Relaxed point defects in La3YO6 (R-3)

Each is one defect in a periodic cell, named by the atoms that it adds and removes. Nearby atoms may have rearranged, and its site needn't be the most stable one. Unless it was free, the lattice is the bulk crystal's, which may come from another functional.

One interstitial F atom (FLa18O36Y6, charge +1), loosely relaxed in r2SCAN:
61
Lattice="5.0726 -8.7861 0 -5.0726 -8.7861 0 0 0 -11.7856" pbc="T T T"
Y -4.982 -8.914 -11.699
O -1.176 -13.335 -10.88
O 2.049 -12.021 -10.867
O -0.72 -9.892 -10.917
O 3.4 -8.6 -10.351
O -3.955 -7.449 -10.358
La 1.024 -8.239 -10.314
La -2.459 -5.564 -10.277
O 0.714 -1.663 -10.292
La 1.581 -3.902 -10.203
Y 0.057 -11.741 -9.758
La -0.901 -15.301 -9.292
La 3.569 -10.84 -9.253
La -2.495 -9.145 -9.269
O -1.019 -7.289 -9.301
O 1.795 -6.167 -9.275
O -0.632 -4.287 -9.277
O 0.818 -13.633 -8.685
O -1.941 -11.458 -8.667
O 1.288 -10.143 -8.672
Y 0.038 -5.915 -7.843
O -0.711 -15.764 -6.987
O -3.024 -9.088 -6.957
O 3.882 -10.44 -6.944
O 1.135 -4.493 -6.504
La 1.023 -14.098 -6.374
O 0.711 -7.519 -6.382
O -1.68 -5.674 -6.388
La -2.462 -11.429 -6.347
La 1.589 -9.761 -6.348
Y -5.027 -8.837 -5.849
La 2.564 -6.218 -5.456
O -0.998 -13.139 -5.374
La -1.489 -7.901 -5.373
O 1.792 -12.008 -5.327
O -0.606 -10.129 -5.317
La -0.901 -3.603 -5.345
O 3.107 -8.554 -4.735
O -3.792 -7.231 -4.725
O 0.804 -1.922 -4.749
Y 0.049 -11.762 -3.924
O 1.466 -5.091 -3.534
O -1.187 -7.416 -3.047
O 2.296 -6.201 -2.964
O -0.864 -3.924 -2.968
O 1.094 -10.352 -2.467
La -3.418 -6.794 -2.463
La 0.988 -2.395 -2.465
O 0.674 -13.372 -2.411
O -1.669 -11.462 -2.411
La 2.566 -8.609 -2.448
Y 0.018 -5.833 -1.901
O -3.336 -8.997 -1.466
La -1.488 -13.558 -1.363
La 2.51 -12.07 -1.403
O 4.02 -10.143 -1.431
La -0.947 -9.375 -1.423
F -0.648 -15.955 -1.32
O 0.825 -7.757 -0.869
O -1.951 -5.616 -0.828
O 1.286 -4.267 -0.758

One interstitial F atom (FLa18O36Y6, atomic moments summing to 0.9 μB), relaxed in r2SCAN:
61
Lattice="5.0726 -8.7861 0 -5.0726 -8.7861 0 0 0 -11.7856" pbc="T T T"
Y -4.935 -8.949 -11.678
O -1.17 -13.368 -10.882
O -0.709 -9.925 -10.922
O 2.049 -12.039 -10.842
O 3.422 -8.622 -10.346
La 1.034 -8.265 -10.336
O -3.926 -7.477 -10.306
La -2.436 -5.585 -10.279
O 0.745 -1.69 -10.254
La 1.613 -3.923 -10.242
Y 0.056 -11.772 -9.753
La -0.902 -15.312 -9.261
La 3.576 -10.852 -9.252
La -2.467 -9.173 -9.254
O -0.995 -7.313 -9.305
O 1.795 -6.191 -9.329
O -0.609 -4.303 -9.298
O 0.82 -13.651 -8.672
O -1.918 -11.476 -8.653
O 1.29 -10.156 -8.667
Y 0.083 -5.935 -7.857
O -0.744 -15.711 -6.952
O 3.895 -10.391 -6.981
O -3.016 -9.058 -6.966
O 1.176 -4.471 -6.601
La 0.997 -14.085 -6.353
O -1.68 -5.668 -6.439
La -2.462 -11.399 -6.343
La 1.615 -9.732 -6.343
O 0.718 -7.489 -6.345
Y -5.046 -8.784 -5.856
O 1.783 -11.995 -5.364
La -1.489 -7.881 -5.383
La -0.853 -3.609 -5.397
O -1.046 -13.128 -5.304
O -0.594 -10.118 -5.32
La 2.461 -6.144 -5.226
O 0.793 -1.837 -4.782
O 3.104 -8.542 -4.731
O -3.776 -7.199 -4.723
Y 0.072 -11.756 -3.91
O 0.779 -4.643 -3.796
O -1.16 -7.448 -3.066
O -1.032 -3.888 -2.982
O 2.366 -6.341 -2.826
O -1.687 -11.5 -2.453
La 0.98 -2.421 -2.518
O 0.691 -13.386 -2.414
O 1.095 -10.379 -2.438
La 2.618 -8.595 -2.421
La -3.358 -6.784 -2.44
Y 0.141 -5.866 -2.001
O -3.307 -9.013 -1.458
La -1.502 -13.641 -1.412
La 2.505 -12.087 -1.35
O 4.064 -10.192 -1.36
La -0.931 -9.406 -1.438
F -0.522 -15.979 -1.243
O 0.816 -7.796 -0.855
O -1.912 -5.642 -0.817
O 1.286 -4.274 -0.8

One interstitial P atom (La18O36PY6, charge -3), loosely relaxed in r2SCAN:
61
Lattice="5.0726 -8.7861 0 -5.0726 -8.7861 0 0 0 -11.7856" pbc="T T T"
O 1.941 -12.05 -11.001
O -0.837 -9.888 -10.955
O -1.229 -13.386 -10.929
O 0.773 -1.663 -10.718
O 3.298 -8.537 -10.443
La -2.552 -5.64 -10.363
O -4.054 -7.527 -10.262
La 1.528 -3.877 -10.313
La 0.861 -8.181 -10.238
O -0.669 -4.563 -9.885
Y 0.001 -11.751 -9.846
La 3.491 -10.788 -9.471
La -0.984 -15.294 -9.284
La -2.644 -9.283 -9.212
O -1.135 -7.33 -9.178
O 1.757 -6.158 -9.209
O 1.211 -10.136 -8.821
O 0.782 -13.619 -8.734
O -1.689 -11.384 -8.513
Y 0.011 -5.692 -7.825
P 0.403 -2.941 -7.837
O 3.546 -9.83 -7.182
O -0.726 -15.646 -6.992
O -3.004 -8.965 -6.909
La 1.46 -9.687 -6.476
O 0.658 -7.47 -6.486
La 0.963 -14.017 -6.406
O -1.762 -5.56 -6.434
La -2.509 -11.445 -6.239
Y -0.007 -0.025 -5.958
O 1.028 -4.727 -5.732
O 1.707 -11.91 -5.362
La -1.53 -7.805 -5.45
La -0.959 -3.464 -5.353
O -1.019 -13.152 -5.263
La 2.551 -6.278 -5.306
O -0.684 -10.041 -5.234
O -3.853 -7.123 -4.822
O 3.063 -8.583 -4.676
O 0.697 -1.768 -4.644
Y 0.015 -11.693 -3.901
O -1.221 -7.451 -3.103
O 2.015 -6.204 -2.972
O -0.794 -3.997 -2.996
O 0.654 -13.33 -2.471
O -1.751 -11.486 -2.461
La -3.542 -6.788 -2.544
O 1.05 -10.356 -2.398
La 2.541 -8.485 -2.41
La 0.931 -2.35 -2.39
Y -0.012 -5.878 -1.957
O -0.646 -15.938 -1.491
La -1.556 -13.729 -1.464
La -1.001 -9.371 -1.457
O -3.353 -8.975 -1.53
La 2.496 -12.104 -1.45
O 3.959 -10.178 -1.433
O -2.065 -5.68 -0.916
O 1.249 -4.313 -0.903
O 0.685 -7.735 -0.793
Y 0.011 -17.542 -0.037

One interstitial P atom (La18O36PY6, charge -1), loosely relaxed in r2SCAN:
61
Lattice="5.0726 -8.7861 0 -5.0726 -8.7861 0 0 0 -11.7856" pbc="T T T"
O 1.842 -12.107 -11.035
O -1.237 -13.418 -10.887
O -0.827 -9.889 -10.868
O 3.258 -8.478 -10.568
O 0.712 -1.668 -10.596
O -4.06 -7.478 -10.262
La -2.569 -5.611 -10.314
La 1.563 -3.909 -10.262
La 0.886 -8.217 -10.242
Y -0.06 -11.801 -9.78
La 3.462 -10.815 -9.82
O -0.677 -4.416 -9.571
La -2.664 -9.202 -9.257
O -1.144 -7.306 -9.208
O 1.744 -6.159 -9.194
La -0.987 -15.415 -9.147
O 1.281 -10.216 -8.786
O 0.746 -13.644 -8.671
O -2.011 -11.479 -8.646
Y -0.039 -5.827 -7.855
O 4.019 -9.238 -7.768
P -0.525 -2.049 -7.369
O -2.947 -8.994 -6.895
O -0.707 -15.521 -6.798
La 1.698 -9.77 -6.481
O 0.752 -7.518 -6.493
La 1.004 -13.969 -6.352
La -2.585 -11.36 -6.308
O -1.687 -5.633 -6.34
O 1.053 -4.532 -6.316
Y -4.973 -8.695 -5.792
O -0.522 -10.097 -5.43
La -1.407 -7.896 -5.402
La 2.527 -6.188 -5.365
O -1.089 -13.053 -5.299
O 1.835 -11.937 -5.239
La -0.906 -3.703 -5.114
O 3.123 -8.584 -4.777
O -3.73 -7.134 -4.781
O 0.886 -1.84 -4.518
Y 0.002 -11.672 -3.927
O -1.147 -7.474 -3.06
O 1.996 -6.18 -3.028
O -0.73 -4.044 -2.863
O 0.687 -13.346 -2.518
La -3.459 -6.794 -2.502
O -1.689 -11.491 -2.401
O 1.065 -10.328 -2.433
La 2.572 -8.493 -2.437
La 0.998 -2.357 -2.294
Y 0.039 -5.921 -1.844
O -0.607 -15.96 -1.561
La 2.465 -12.099 -1.499
O -3.305 -8.986 -1.463
La -1.497 -13.748 -1.429
O 3.959 -10.193 -1.361
La -0.957 -9.398 -1.398
O 0.752 -7.774 -0.771
O -2.02 -5.664 -0.831
O 1.311 -4.355 -0.781
Y 0.03 -17.489 -0.057

One interstitial P atom (La18O36PY6, charge +1), loosely relaxed in r2SCAN:
61
Lattice="5.0726 -8.7861 0 -5.0726 -8.7861 0 0 0 -11.7856" pbc="T T T"
O 1.972 -12.046 -10.95
O -1.261 -13.281 -10.95
O -0.854 -9.82 -10.89
O 0.796 -1.614 -10.748
O 3.274 -8.376 -10.49
La 1.597 -3.812 -10.381
La 0.804 -8.097 -10.331
O -4.066 -7.372 -10.319
La -2.606 -5.589 -10.277
Y -0.048 -11.694 -9.817
La 3.368 -10.561 -9.777
La -1.043 -15.198 -9.28
La -2.705 -9.197 -9.276
O 1.634 -6.009 -9.311
O -1.159 -7.139 -9.244
O 1.246 -10.069 -8.822
O 0.721 -13.579 -8.717
O -1.996 -11.479 -8.681
O -0.549 -3.812 -8.653
P 0.076 -2.44 -7.856
Y 0.042 -5.913 -7.717
O 3.816 -10.508 -7.147
O -0.737 -15.799 -7.011
O -3.05 -9.106 -6.915
La 0.993 -14.084 -6.403
La 1.531 -9.799 -6.43
O 0.696 -7.588 -6.442
La -2.496 -11.495 -6.295
O -1.709 -5.691 -6.336
O 1.14 -4.715 -6.154
Y -5.009 -8.793 -5.789
O 1.771 -12.003 -5.359
O -0.602 -10.152 -5.396
La -1.501 -7.935 -5.383
O -1.001 -13.201 -5.328
La 2.581 -6.299 -5.317
La -0.929 -3.628 -5.28
O 3.075 -8.686 -4.795
O -3.842 -7.219 -4.796
O 0.745 -1.912 -4.703
Y 0.023 -11.747 -3.925
O -1.21 -7.49 -3.081
O 1.984 -6.208 -3.027
O -0.791 -4.038 -3.003
O 0.662 -13.346 -2.474
O -1.765 -11.508 -2.515
La -3.492 -6.766 -2.52
O 1.041 -10.373 -2.447
La 2.531 -8.523 -2.445
La 0.935 -2.363 -2.379
Y -0.006 -5.915 -1.936
O -0.64 -15.943 -1.588
O -3.354 -8.983 -1.566
La -1.554 -13.748 -1.508
La 2.485 -12.105 -1.492
La -1.002 -9.416 -1.459
O 3.929 -10.182 -1.336
O 0.718 -7.774 -0.837
O -2.006 -5.633 -0.778
O 1.228 -4.326 -0.842
Y 0.045 -17.457 -0.114

One interstitial P atom (La18O36PY6, charge +3), loosely relaxed in r2SCAN:
61
Lattice="5.0726 -8.7861 0 -5.0726 -8.7861 0 0 0 -11.7856" pbc="T T T"
O 1.803 -12.114 -11.09
O -1.27 -13.322 -10.971
O -0.848 -9.774 -10.901
O 3.249 -8.341 -10.499
La 0.826 -8.003 -10.386
La 1.663 -3.885 -10.408
O -4.003 -7.43 -10.261
La -2.64 -5.565 -10.337
La 3.104 -10.579 -10.028
Y -0.099 -11.725 -9.844
O 0.487 -1.626 -9.571
O -1.105 -7.038 -9.288
O 1.666 -5.934 -9.339
La -1.008 -15.231 -9.242
La -2.467 -9.05 -9.189
O 1.205 -10.054 -8.89
O -0.535 -3.719 -8.764
O 0.729 -13.577 -8.732
O -1.983 -11.458 -8.725
P 0.155 -2.378 -8.134
Y 0.059 -5.847 -7.729
O 4.006 -10.339 -7.516
O -0.725 -15.749 -6.989
O -2.966 -9.037 -6.939
La 1.581 -9.748 -6.497
O 0.735 -7.536 -6.493
La 1.017 -14.065 -6.404
La -2.476 -11.445 -6.358
O -1.677 -5.658 -6.351
O 1.132 -4.604 -6.22
Y -4.968 -8.754 -5.842
O -0.531 -10.117 -5.456
O -0.997 -13.154 -5.386
O 1.828 -11.937 -5.427
La -1.452 -7.908 -5.369
La 2.594 -6.264 -5.348
La -0.918 -3.625 -5.283
O 3.118 -8.686 -4.827
O -3.795 -7.225 -4.793
O 0.723 -1.896 -4.779
Y 0.052 -11.726 -3.988
O -1.206 -7.518 -3.05
O 2.031 -6.239 -3.041
O -0.741 -4.037 -3.04
O 0.674 -13.402 -2.575
O -1.74 -11.514 -2.563
O 1.105 -10.385 -2.482
La 2.558 -8.525 -2.469
La -3.473 -6.823 -2.518
La 0.985 -2.36 -2.436
Y 0.027 -5.923 -1.962
La -1.512 -13.756 -1.551
La 2.488 -12.171 -1.567
O -0.608 -16.015 -1.525
La -0.951 -9.444 -1.47
O -3.351 -9.096 -1.386
O 3.989 -10.313 -0.977
O 0.77 -7.778 -0.878
O 1.261 -4.283 -0.86
O -1.984 -5.656 -0.821
Y 0.032 -17.41 -0.044

One interstitial P atom (La18O36PY6, charge +5), loosely relaxed in r2SCAN:
61
Lattice="5.0726 -8.7861 0 -5.0726 -8.7861 0 0 0 -11.7856" pbc="T T T"
P 2.363 -7.478 -11.525
O -1.207 -13.24 -11.001
O 2.007 -12.032 -10.952
O -0.806 -9.749 -10.739
O 2.883 -8.679 -10.685
O 1.954 -6.429 -10.471
La 1.549 -3.814 -10.454
O -4.182 -7.425 -10.381
La -2.52 -5.562 -10.44
O 0.513 -1.632 -10.428
Y -0.027 -11.768 -9.856
La 0.555 -8.396 -9.439
O -0.597 -4.321 -9.422
La -0.801 -15.129 -9.277
La 3.487 -10.958 -9.319
La -2.784 -9.166 -9.266
O -1.356 -7.177 -9.117
O -2.1 -11.502 -8.785
O 0.782 -13.612 -8.721
O 1.239 -10.373 -8.564
Y -0.224 -5.709 -7.749
O 3.906 -10.431 -7.056
O -0.702 -15.669 -7.041
O -3.007 -9.081 -6.99
O 0.782 -7.578 -7.046
O 1.123 -4.534 -6.465
La -2.446 -11.41 -6.429
La 1.012 -14.037 -6.319
La 1.643 -9.822 -6.319
O -1.684 -5.611 -6.244
Y -5.004 -8.796 -5.951
La 2.563 -6.178 -5.465
O -0.591 -10.108 -5.387
La -1.503 -7.948 -5.419
O -1.045 -13.123 -5.302
La -0.896 -3.482 -5.326
O 1.806 -11.97 -5.246
O 3.116 -8.511 -4.907
O -3.734 -7.246 -4.782
O 0.844 -1.863 -4.833
Y 0.028 -11.68 -3.906
O 2.107 -6.181 -3.084
O -1.054 -7.463 -3.034
O -0.676 -3.942 -3.046
La 2.552 -8.55 -2.725
La -3.262 -6.71 -2.55
La 1.04 -2.218 -2.557
O 0.725 -13.343 -2.44
O -1.658 -11.306 -2.402
O 1.068 -10.269 -2.438
Y 0.106 -5.717 -2.053
O 4.046 -10.022 -1.645
La -1.496 -13.535 -1.535
La 2.564 -12.018 -1.459
O -3.339 -8.846 -1.43
La -0.915 -9.354 -1.329
O 1.334 -4.152 -0.96
O -1.855 -5.585 -0.906
O 1.122 -7.779 -0.578
O 3.562 -7.127 -0.64
Y 0.034 -0.095 -0.07

One interstitial P atom (La18O36PY6, charge -2, atomic moments summing to 0.6 μB), loosely relaxed in r2SCAN:
61
Lattice="5.0726 -8.7861 0 -5.0726 -8.7861 0 0 0 -11.7856" pbc="T T T"
O 1.89 -12.061 -11.023
O -1.247 -13.379 -10.93
O -0.847 -9.86 -10.919
O 0.727 -1.656 -10.699
O 3.273 -8.515 -10.439
La -2.57 -5.635 -10.364
O -4.075 -7.504 -10.259
La 1.512 -3.849 -10.299
La 0.843 -8.157 -10.221
Y -0.042 -11.753 -9.835
O -0.697 -4.507 -9.812
La 3.442 -10.796 -9.592
La -1.001 -15.275 -9.268
La -2.671 -9.237 -9.232
O -1.154 -7.295 -9.162
O 1.733 -6.1 -9.187
O 1.198 -10.145 -8.807
O 0.762 -13.606 -8.718
O -1.847 -11.451 -8.596
Y -0.024 -5.684 -7.828
P 0.194 -2.701 -7.726
O 3.665 -9.923 -7.248
O -0.714 -15.677 -6.975
O -2.963 -8.994 -6.896
La 1.519 -9.706 -6.465
O 0.678 -7.486 -6.502
La 0.981 -14.028 -6.397
O -1.733 -5.581 -6.372
La -2.493 -11.442 -6.276
O 1.093 -4.697 -5.964
Y -5.036 -8.829 -5.916
La -1.485 -7.838 -5.431
O -1.01 -13.148 -5.293
O 1.755 -11.919 -5.344
O -0.64 -10.077 -5.303
La 2.565 -6.272 -5.335
La -0.941 -3.531 -5.269
O -3.828 -7.157 -4.824
O 3.074 -8.608 -4.727
O 0.743 -1.8 -4.607
Y 0.021 -11.7 -3.913
O -1.199 -7.467 -3.085
O 2 -6.201 -3.002
O -0.757 -4.023 -2.966
O 0.669 -13.342 -2.494
O -1.735 -11.484 -2.463
La -3.523 -6.803 -2.543
O 1.05 -10.352 -2.417
La 2.546 -8.496 -2.429
La 0.947 -2.347 -2.353
Y 0.001 -5.897 -1.916
O -0.646 -15.941 -1.517
La -1.545 -13.731 -1.467
La 2.489 -12.101 -1.479
O -3.347 -8.977 -1.501
O 3.949 -10.178 -1.412
La -0.989 -9.375 -1.441
O -2.059 -5.672 -0.901
O 1.269 -4.323 -0.859
O 0.71 -7.748 -0.777
Y -0.002 -17.515 -0.042

One interstitial P atom (La18O36PY6, atomic moments summing to 0.6 μB), loosely relaxed in r2SCAN:
61
Lattice="5.0726 -8.7861 0 -5.0726 -8.7861 0 0 0 -11.7856" pbc="T T T"
O 1.814 -12.104 -11.046
O -1.243 -13.413 -10.882
O -0.823 -9.874 -10.863
O 3.265 -8.479 -10.526
O 0.677 -1.662 -10.506
La 0.894 -8.192 -10.254
O -4.054 -7.469 -10.253
La -2.571 -5.612 -10.321
La 1.55 -3.906 -10.275
La 3.407 -10.819 -9.855
Y -0.08 -11.786 -9.777
O -0.69 -4.404 -9.574
La -2.636 -9.183 -9.256
La -0.991 -15.353 -9.185
O -1.135 -7.296 -9.204
O 1.732 -6.14 -9.192
O 1.286 -10.208 -8.774
O 0.746 -13.621 -8.673
O -2.032 -11.473 -8.627
Y -0.05 -5.815 -7.859
O 4.084 -9.383 -7.734
P -0.386 -2.101 -7.442
O -2.975 -9.018 -6.883
O -0.707 -15.558 -6.829
La 1.586 -9.712 -6.465
O 0.721 -7.5 -6.473
La 1.001 -13.968 -6.367
La -2.546 -11.365 -6.283
O -1.691 -5.616 -6.327
O 1.044 -4.505 -6.321
Y -4.965 -8.688 -5.761
O -0.537 -10.087 -5.419
La -1.439 -7.865 -5.384
La 2.532 -6.19 -5.373
O -1.067 -13.059 -5.317
O 1.862 -11.878 -5.309
La -0.888 -3.697 -5.103
O 3.107 -8.6 -4.811
O -3.745 -7.134 -4.771
O 0.834 -1.841 -4.519
Y 0.027 -11.684 -3.922
O -1.157 -7.483 -3.056
O 2.009 -6.189 -3.041
O -0.723 -4.062 -2.891
O 0.696 -13.356 -2.54
La -3.459 -6.803 -2.479
O -1.683 -11.493 -2.431
O 1.082 -10.34 -2.446
La 2.579 -8.5 -2.441
La 1.003 -2.361 -2.288
Y 0.046 -5.932 -1.853
O -0.607 -15.971 -1.541
La 2.472 -12.114 -1.504
La -1.495 -13.751 -1.44
La -0.944 -9.406 -1.405
O -3.303 -9.006 -1.433
O 3.959 -10.213 -1.317
O 0.773 -7.781 -0.785
O -2.012 -5.666 -0.835
O 1.314 -4.35 -0.794
Y 0.031 -17.496 -0.031

One interstitial P atom (La18O36PY6, charge +2, atomic moments summing to 0.6 μB), loosely relaxed in r2SCAN:
61
Lattice="5.0726 -8.7861 0 -5.0726 -8.7861 0 0 0 -11.7856" pbc="T T T"
O -1.259 -13.275 -10.952
O 1.928 -12.048 -10.981
O -0.862 -9.804 -10.878
O 3.253 -8.364 -10.509
O 0.681 -1.589 -10.54
La 1.623 -3.803 -10.393
La 0.801 -8.066 -10.341
O -4.06 -7.37 -10.3
La -2.633 -5.582 -10.291
La 3.304 -10.561 -9.906
Y -0.058 -11.694 -9.812
La -1.045 -15.201 -9.284
O 1.622 -5.971 -9.324
La -2.657 -9.16 -9.247
O -1.164 -7.117 -9.246
O 1.27 -10.06 -8.838
O 0.712 -13.574 -8.71
O -1.983 -11.467 -8.67
O -0.56 -3.782 -8.686
P 0.058 -2.545 -7.834
Y 0.043 -5.925 -7.713
O 3.887 -10.508 -7.246
O -0.743 -15.794 -7.007
O -3.045 -9.095 -6.916
La 0.984 -14.087 -6.405
La 1.538 -9.787 -6.445
O 0.699 -7.577 -6.441
La -2.475 -11.469 -6.302
O -1.707 -5.687 -6.338
O 1.125 -4.669 -6.195
Y -5.004 -8.773 -5.786
O -1.011 -13.181 -5.35
O 1.792 -11.988 -5.367
O -0.583 -10.151 -5.418
La -1.505 -7.935 -5.362
La 2.576 -6.296 -5.32
La -0.956 -3.688 -5.204
O 3.077 -8.693 -4.811
O -3.833 -7.222 -4.783
O 0.706 -1.934 -4.746
Y 0.032 -11.746 -3.93
O -1.21 -7.493 -3.065
O 1.989 -6.211 -3.035
O -0.784 -4.056 -2.976
O 0.666 -13.364 -2.502
O -1.763 -11.511 -2.542
La -3.49 -6.783 -2.5
O 1.058 -10.386 -2.45
La 2.542 -8.525 -2.442
La 0.95 -2.357 -2.402
Y 0.009 -5.928 -1.916
O -0.633 -15.962 -1.569
La -1.541 -13.759 -1.515
La 2.477 -12.129 -1.499
La -0.984 -9.432 -1.459
O -3.346 -9.024 -1.517
O 3.935 -10.207 -1.272
O 0.733 -7.786 -0.843
O -2.001 -5.649 -0.773
O 1.24 -4.301 -0.844
Y 0.059 -17.455 -0.088

One interstitial P atom (La18O36PY6, charge +4, atomic moments summing to 0.4 μB), loosely relaxed in r2SCAN:
61
Lattice="5.0726 -8.7861 0 -5.0726 -8.7861 0 0 0 -11.7856" pbc="T T T"
P 2.248 -7.456 -11.424
O -1.221 -13.254 -11.003
O 1.993 -12.032 -10.953
O -0.827 -9.774 -10.72
O 2.78 -8.672 -10.609
La 1.544 -3.784 -10.504
O 0.495 -1.588 -10.478
O -4.197 -7.399 -10.368
La -2.524 -5.56 -10.449
O 1.835 -6.419 -10.348
Y -0.037 -11.783 -9.862
La 3.487 -10.927 -9.352
La 0.491 -8.446 -9.372
O -0.598 -4.292 -9.441
La -0.83 -15.125 -9.28
La -2.828 -9.17 -9.299
O -1.386 -7.165 -9.101
O -2.119 -11.504 -8.792
O 0.765 -13.618 -8.728
O 1.229 -10.417 -8.534
Y -0.191 -5.691 -7.784
O 3.929 -10.42 -7.071
O -0.694 -15.673 -7.043
O -2.999 -9.093 -7.011
O 0.757 -7.584 -7.023
O 1.137 -4.529 -6.469
La -2.433 -11.404 -6.432
La 1.034 -14.03 -6.342
La 1.671 -9.826 -6.296
O -1.654 -5.582 -6.286
Y -4.982 -8.789 -5.937
La 2.574 -6.174 -5.46
O -0.581 -10.113 -5.408
La -1.46 -7.935 -5.438
O -1.025 -13.122 -5.315
O 1.828 -11.976 -5.269
La -0.875 -3.476 -5.331
O 3.118 -8.512 -4.91
O -3.67 -7.221 -4.859
O 0.862 -1.857 -4.823
Y 0.054 -11.673 -3.905
O -1.007 -7.527 -3.056
O 2.072 -6.177 -3.113
O -0.665 -3.95 -3.061
La 2.652 -8.496 -2.684
La -3.279 -6.72 -2.605
O 0.762 -13.318 -2.473
O 1.127 -10.26 -2.467
La 1.069 -2.237 -2.524
O -1.63 -11.349 -2.417
Y 0.087 -5.742 -2.066
La -1.451 -13.614 -1.57
O 4.063 -10.079 -1.579
La 2.574 -12.014 -1.476
O -3.242 -8.923 -1.382
La -0.889 -9.364 -1.349
O 1.345 -4.198 -0.979
O -1.862 -5.589 -0.905
O 1.033 -7.752 -0.516
O 3.45 -7.078 -0.499
Y -5.038 -8.774 -0.153

One interstitial C atom (CLa18O36Y6, charge +2), loosely relaxed in r2SCAN:
61
Lattice="5.0726 -8.7861 0 -5.0726 -8.7861 0 0 0 -11.7856" pbc="T T T"
O 1.968 -12.028 -10.984
O -1.221 -13.381 -10.871
O -0.75 -9.879 -10.907
O 0.676 -1.663 -10.495
O 3.336 -8.551 -10.377
La 0.972 -8.19 -10.266
O -3.997 -7.434 -10.338
La -2.518 -5.569 -10.312
La 1.57 -3.906 -10.272
Y 0.005 -11.775 -9.802
La 3.496 -10.864 -9.618
La -2.555 -9.197 -9.506
O -0.686 -4.291 -9.337
La -0.942 -15.301 -9.222
O -1.11 -7.307 -9.202
O 1.751 -6.131 -9.201
O 0.782 -13.619 -8.677
O -1.957 -11.426 -8.69
O 1.331 -10.184 -8.724
Y -0.021 -5.855 -7.828
O -3.961 -9.353 -7.374
C 0.305 -1.631 -7.434
O 4.123 -10.119 -7.182
O -0.745 -15.643 -6.83
La 0.992 -13.985 -6.368
La -2.507 -11.479 -6.409
La 1.49 -9.685 -6.441
O 0.67 -7.476 -6.376
O -1.7 -5.599 -6.325
O 1.074 -4.532 -6.299
Y -0.071 -17.363 -5.517
O -0.698 -10.036 -5.479
O -1.063 -13.054 -5.377
O 1.794 -11.847 -5.404
La 2.487 -6.157 -5.318
La -0.91 -3.555 -5.284
La -1.396 -7.765 -5.225
O -3.701 -7.166 -4.753
O 0.753 -1.796 -4.751
O 2.994 -8.554 -4.729
Y -0.002 -11.663 -3.938
O -1.132 -7.429 -3.021
O 2.016 -6.107 -3.008
O -0.727 -4.002 -3.048
O 0.684 -13.307 -2.551
O -1.716 -11.455 -2.495
O 1.058 -10.31 -2.483
La 2.524 -8.426 -2.386
La -3.469 -6.736 -2.395
La 0.996 -2.322 -2.388
Y 0.052 -5.829 -1.869
O -0.613 -15.928 -1.512
La 2.503 -12.051 -1.507
La -1.502 -13.697 -1.439
O 3.98 -10.16 -1.427
La -0.934 -9.385 -1.429
O -3.3 -8.993 -1.426
O 0.772 -7.712 -0.772
O -1.992 -5.582 -0.837
O 1.284 -4.242 -0.807
Y -0.008 -17.519 -0.043

One interstitial C atom (CLa18O36Y6, charge +4), loosely relaxed in r2SCAN:
61
Lattice="5.0726 -8.7861 0 -5.0726 -8.7861 0 0 0 -11.7856" pbc="T T T"
O 1.933 -12.014 -10.961
O -1.231 -13.255 -10.907
O -0.795 -9.784 -10.871
O 3.287 -8.33 -10.503
La 0.88 -8.068 -10.392
O -4.031 -7.342 -10.305
La -2.627 -5.544 -10.327
La 1.658 -3.797 -10.346
O 0.668 -1.573 -10.343
La 3.36 -10.538 -9.904
Y -0.022 -11.667 -9.78
La -1 -15.188 -9.285
La -2.6 -9.115 -9.29
O -1.132 -7.127 -9.281
O 1.658 -5.971 -9.246
O -0.706 -3.918 -8.91
O 1.329 -10.017 -8.782
O 0.752 -13.557 -8.677
O -1.981 -11.404 -8.658
Y -0.016 -6.049 -7.81
C -0.331 -3.276 -7.838
O -0.877 -2.179 -7.477
O 0.59 -3.843 -7.113
O -0.68 -15.813 -6.986
O -2.973 -9.07 -6.927
La 1.002 -14.062 -6.417
La 1.527 -9.732 -6.45
La -2.388 -11.301 -6.348
O 0.791 -7.412 -6.339
O -1.609 -5.579 -6.284
Y -4.886 -8.774 -5.794
O -1.077 -13.135 -5.442
O 1.772 -11.909 -5.419
O -0.545 -10.072 -5.441
La -1.453 -7.843 -5.281
La 2.714 -6.383 -5.299
La -1.081 -3.577 -5.078
O 3.163 -8.688 -4.865
O -3.781 -7.216 -4.783
O 0.744 -1.98 -4.785
Y 0.014 -11.735 -3.925
O 2.03 -6.195 -3.089
O -1.191 -7.471 -3.034
O -0.758 -4.033 -2.934
O 0.682 -13.357 -2.556
O -1.734 -11.503 -2.535
O 1.09 -10.376 -2.502
La -3.475 -6.776 -2.461
La 2.583 -8.523 -2.413
La 0.996 -2.353 -2.374
Y 0.042 -5.906 -1.899
O -0.608 -15.962 -1.54
La -1.511 -13.75 -1.479
La 2.471 -12.106 -1.468
O -3.311 -9.041 -1.474
La -0.947 -9.429 -1.45
O 3.958 -10.21 -1.216
O 0.801 -7.779 -0.876
O -1.987 -5.629 -0.786
O 1.287 -4.29 -0.812
Y -4.978 -8.669 -0.061
